Relaxed surfaces of HfO2 (I41/amd)

Miller indices refer to the conventional cell with roughly a = 4.0 Å, c = 10.4 Å. A slab's termination, or an adsorbate's site, needn't be the most stable one. Unless it was free, the lattice is the bulk crystal's, which may come from another functional.

A (001) slab (6 Hf and 12 O atoms), relaxed in r2SCAN:
18
Lattice="3.9928 0 0 0 3.9928 0 0 0 29.1909" pbc="T T F"
O 0 1.996 7.514
Hf 1.996 1.996 8.051
O 1.996 0 8.532
O 1.996 1.996 10.119
Hf 1.996 0 10.634
O 0 0 11.148
O 1.996 0 12.771
Hf 0 0 13.277
O 0 1.996 13.781
O 0 0 15.41
Hf 0 1.996 15.914
O 1.996 1.996 16.42
O 0 1.996 18.043
Hf 1.996 1.996 18.557
O 1.996 0 19.072
O 1.996 1.996 20.659
Hf 1.996 0 21.14
O 0 0 21.677

A (112) slab (10 Hf and 20 O atoms), relaxed in r2SCAN:
30
Lattice="5.6467 0 0 0 5.9807 0 0 0 26.968" pbc="T T F"
O 4.339 1.334 7.566
O 5.543 4.324 7.566
Hf 5.473 0.028 8.562
Hf 4.409 3.018 8.562
O 0.025 2.05 9.647
O 4.21 5.041 9.647
O 2.804 2.895 9.914
O 1.431 5.886 9.914
Hf 1.479 1.737 11.011
Hf 2.756 4.727 11.011
O 2.852 0.603 12.012
O 1.383 3.594 12.012
O 0.045 1.44 12.493
O 4.19 4.43 12.493
Hf 4.282 0.325 13.484
Hf 5.6 3.315 13.484
O 4.19 2.2 14.475
O 0.045 5.19 14.475
O 2.852 0.046 14.956
O 1.383 3.036 14.956
Hf 2.756 1.903 15.957
Hf 1.479 4.893 15.957
O 1.431 0.744 17.054
O 2.804 3.735 17.054
O 4.21 1.589 17.321
O 0.025 4.58 17.321
Hf 5.473 0.621 18.406
Hf 4.409 3.612 18.406
O 5.543 2.306 19.402
O 4.339 5.296 19.402

A (109) slab (20 Hf and 40 O atoms), relaxed in r2SCAN:
60
Lattice="3.9928 0 0 -1.9964 18.7252 0 0 0 28.0546" pbc="T T F"
O 0 0.744 7.568
Hf 1.996 0.938 8.051
O 1.996 2.943 8.065
O 1.996 15.585 8.659
O 0 17.804 9.085
Hf 0 15.74 9.164
O 1.996 11.708 9.761
Hf 1.996 3.381 9.936
O 1.996 1.431 10.128
O 0 13.92 10.17
O 0 3.86 10.327
Hf 0 11.862 10.269
O 1.996 7.805 10.872
Hf 0 18.318 11.092
O 0 16.27 11.158
O 0 10.051 11.273
Hf 0 8.001 11.388
O 1.996 18.482 11.573
O 1.996 3.925 12.042
Hf 0 14.483 12.192
O 0 12.419 12.254
O 0 6.196 12.406
Hf 0 4.163 12.481
O 1.996 14.632 12.693
O 1.996 0.141 13.16
Hf 0 10.634 13.301
O 0 8.571 13.359
O 0 2.367 13.527
Hf 0 0.33 13.621
O 1.996 10.784 13.796
O 0 15.053 14.259
Hf 0 6.781 14.434
O 0 4.745 14.527
O 1.996 17.266 14.696
Hf 1.996 15.203 14.754
O 1.996 6.97 14.895
O 0 11.205 15.361
O 0 0.915 15.649
Hf 0 2.949 15.574
O 1.996 13.418 15.801
Hf 1.996 11.354 15.862
O 1.996 3.186 16.012
O 0 7.354 16.482
Hf 1.996 17.835 16.666
O 1.996 15.786 16.781
O 1.996 9.567 16.896
Hf 1.996 7.519 16.962
O 0 18.032 17.183
O 0 3.252 17.728
Hf 1.996 13.974 17.786
O 1.996 5.681 17.926
O 1.996 11.917 17.884
Hf 1.996 3.73 18.119
O 0 14.129 18.294
Hf 1.996 10.097 18.891
O 1.996 8.032 18.969
O 0 10.252 19.396
O 1.996 4.168 19.99
Hf 1.996 6.173 20.004
O 0 6.367 20.487

A (107) slab (16 Hf and 32 O atoms), relaxed in r2SCAN:
48
Lattice="3.9928 0 0 -1.9964 14.9363 0 0 0 27.5727" pbc="T T F"
O 0 0.888 7.562
O 1.996 3.118 7.895
Hf 1.996 1.118 8.028
O 1.996 12.03 8.932
O 0 14.276 9.196
Hf 0 12.224 9.422
Hf 1.996 3.692 9.728
O 1.996 1.761 10.065
O 0 4.199 10.08
O 1.996 8.202 10.321
O 0 10.474 10.554
Hf 0 8.437 10.819
Hf 0 14.934 11.161
O 0 12.894 11.371
O 0 0.194 11.631
O 1.996 4.414 11.781
O 0 6.706 11.969
Hf 0 4.684 12.199
Hf 0 11.192 12.539
O 0 9.143 12.745
O 1.996 11.379 13.027
O 1.996 0.721 13.175
O 0 2.967 13.376
Hf 0 0.944 13.624
Hf 0 7.438 13.949
O 0 5.414 14.197
O 1.996 7.661 14.398
O 0 11.939 14.546
O 1.996 14.175 14.828
Hf 1.996 12.126 15.033
Hf 0 3.698 15.373
O 0 1.675 15.604
O 1.996 3.968 15.792
O 0 8.188 15.942
O 1.996 10.424 16.201
Hf 1.996 8.384 16.411
Hf 1.996 14.881 16.753
O 1.996 12.844 17.018
O 1.996 0.18 17.251
O 0 4.183 17.493
O 1.996 6.621 17.507
Hf 1.996 4.69 17.844
Hf 1.996 11.094 18.15
O 1.996 9.042 18.377
O 0 11.288 18.641
Hf 1.996 7.264 19.545
O 1.996 5.264 19.678
O 0 7.494 20.011

A (105) slab (12 Hf and 24 O atoms), relaxed in r2SCAN:
36
Lattice="3.9928 0 0 -1.9964 11.2889 0 0 0 26.6944" pbc="T T F"
O 1.996 1.819 7.584
O 0 4.074 7.642
Hf 0 2.106 8.015
O 0 0.476 9.391
Hf 0 4.866 9.393
O 0 9.471 9.42
O 1.996 5.412 9.677
Hf 1.996 9.765 9.88
O 0 2.988 9.959
O 1.996 8.168 11.23
Hf 0 1.377 11.268
O 0 5.867 11.325
O 1.996 1.631 11.709
Hf 1.996 6.189 11.707
O 1.996 10.671 11.719
O 1.996 4.628 13.088
Hf 1.996 9.124 13.115
O 0 2.376 13.158
O 0 9.402 13.537
Hf 1.996 2.654 13.58
O 1.996 7.15 13.606
O 1.996 1.107 14.975
Hf 1.996 5.589 14.987
O 1.996 10.147 14.985
O 0 5.911 15.37
Hf 0 10.401 15.426
O 1.996 3.61 15.464
O 0 8.79 16.736
Hf 1.996 2.013 16.815
O 1.996 6.366 17.017
O 1.996 0.013 17.304
O 0 2.307 17.275
Hf 0 6.912 17.301
Hf 0 9.672 18.679
O 0 7.704 19.053
O 1.996 9.959 19.111

A (104) slab (20 Hf and 40 O atoms), relaxed in r2SCAN:
60
Lattice="3.9928 0 0 0 19.1382 0 0 0 27.3569" pbc="T T F"
O 0 4.823 7.647
O 1.996 2.573 7.8
Hf 0 2.899 8.201
O 1.996 12.638 8.716
O 0 10.361 8.905
Hf 0 5.774 9.316
Hf 1.996 10.729 9.299
O 1.996 6.342 9.552
O 0 1.405 9.721
O 1.996 18.264 9.957
O 0 3.958 10.055
Hf 1.996 13.613 10.381
Hf 0 18.598 10.388
O 0 14.186 10.603
O 1.996 9.25 10.841
O 0 6.96 11.143
O 1.996 11.804 11.13
Hf 0 2.473 11.508
Hf 1.996 7.316 11.489
O 1.996 2.767 11.924
O 0 17.127 11.877
O 0 0.526 12.138
O 1.996 14.843 12.174
Hf 0 15.203 12.53
Hf 1.996 10.334 12.624
O 1.996 5.885 13.017
O 0 10.659 12.991
O 0 3.648 13.294
O 1.996 8.432 13.307
Hf 1.996 3.965 13.687
Hf 0 18.25 13.67
O 0 13.782 14.05
O 1.996 18.567 14.063
O 0 16.329 14.34
O 1.996 11.555 14.366
Hf 0 11.881 14.733
Hf 1.996 7.012 14.827
O 1.996 2.55 15.218
O 0 7.372 15.183
O 0 0.309 15.433
O 1.996 5.087 15.48
Hf 1.996 0.603 15.849
Hf 0 14.898 15.868
O 0 10.41 16.227
O 1.996 15.255 16.214
O 0 12.964 16.516
O 1.996 8.028 16.754
Hf 1.996 3.617 16.969
Hf 0 8.602 16.976
O 1.996 18.257 17.302
O 0 3.95 17.4
O 1.996 1.672 17.636
O 0 15.873 17.805
Hf 1.996 16.44 18.041
Hf 0 11.486 18.058
O 1.996 11.853 18.452
O 0 9.576 18.641
Hf 1.996 0.177 19.156
O 0 0.503 19.557
O 1.996 17.391 19.71

A (103) slab (10 Hf and 20 O atoms), relaxed in r2SCAN:
30
Lattice="3.9928 0 0 -1.9964 7.9793 0 0 0 28.0929" pbc="T T F"
O 0 5.719 7.621
O 1.996 3.488 8.099
Hf 0 3.9 8.444
Hf 0 6.902 9.142
O 1.996 7.499 9.285
O 0 5.205 10.123
O 0 2.635 10.163
O 1.996 0.394 10.745
Hf 0 0.795 11.046
Hf 0 3.952 11.797
O 1.996 4.31 12.143
O 0 2.139 12.694
O 1.996 7.554 12.753
O 0 5.394 13.363
Hf 1.996 5.745 13.717
Hf 0 0.941 14.376
O 1.996 1.292 14.73
O 1.996 7.112 15.34
O 1.996 4.547 15.399
O 0 2.376 15.95
Hf 1.996 2.734 16.296
Hf 1.996 5.891 17.047
O 0 6.292 17.348
O 1.996 4.051 17.93
O 1.996 1.481 17.97
O 1.996 7.166 18.808
Hf 0 7.764 18.951
Hf 1.996 2.786 19.649
O 0 3.198 19.994
O 1.996 0.967 20.472
